Relaxed surfaces of Rb3Cu5Se5 (P4/nmm)

Miller indices refer to the conventional cell with roughly a = 4.0 Å, c = 36.6 Å. A slab's termination, or an adsorbate's site, needn't be the most stable one. Unless it was free, the lattice is the bulk crystal's, which may come from another functional.

A (001) slab (10 Cu, 6 Rb and 10 Se atoms), relaxed in r2SCAN+rVV10 with the first 16 atoms held:
26
Lattice="4.0495 0 0 0 4.0495 0 0 0 49.005" pbc="T T F"
Rb 1.012 1.012 14.271
Se 3.037 3.037 16.301
Cu 3.037 1.012 17.689
Cu 1.012 3.037 17.689
Se 1.012 1.012 19.077
Rb 3.037 3.037 21.097
Se 1.012 1.012 23.116
Cu 3.037 1.012 24.503
Cu 1.012 3.037 24.503
Se 3.037 3.037 25.889
Rb 1.012 1.012 27.908
Se 3.037 3.037 29.928
Cu 3.037 1.012 31.316
Cu 1.012 3.037 31.316
Se 1.012 1.012 32.704
Rb 3.037 3.037 34.734
Rb 3.037 3.037 7.857
Se 1.012 1.012 9.406
Cu 3.037 1.012 10.883
Cu 1.012 3.037 10.883
Se 3.037 3.037 12.242
Se 1.012 1.012 36.763
Cu 3.037 1.012 38.122
Cu 1.012 3.037 38.122
Se 3.037 3.037 39.599
Rb 1.012 1.012 41.148
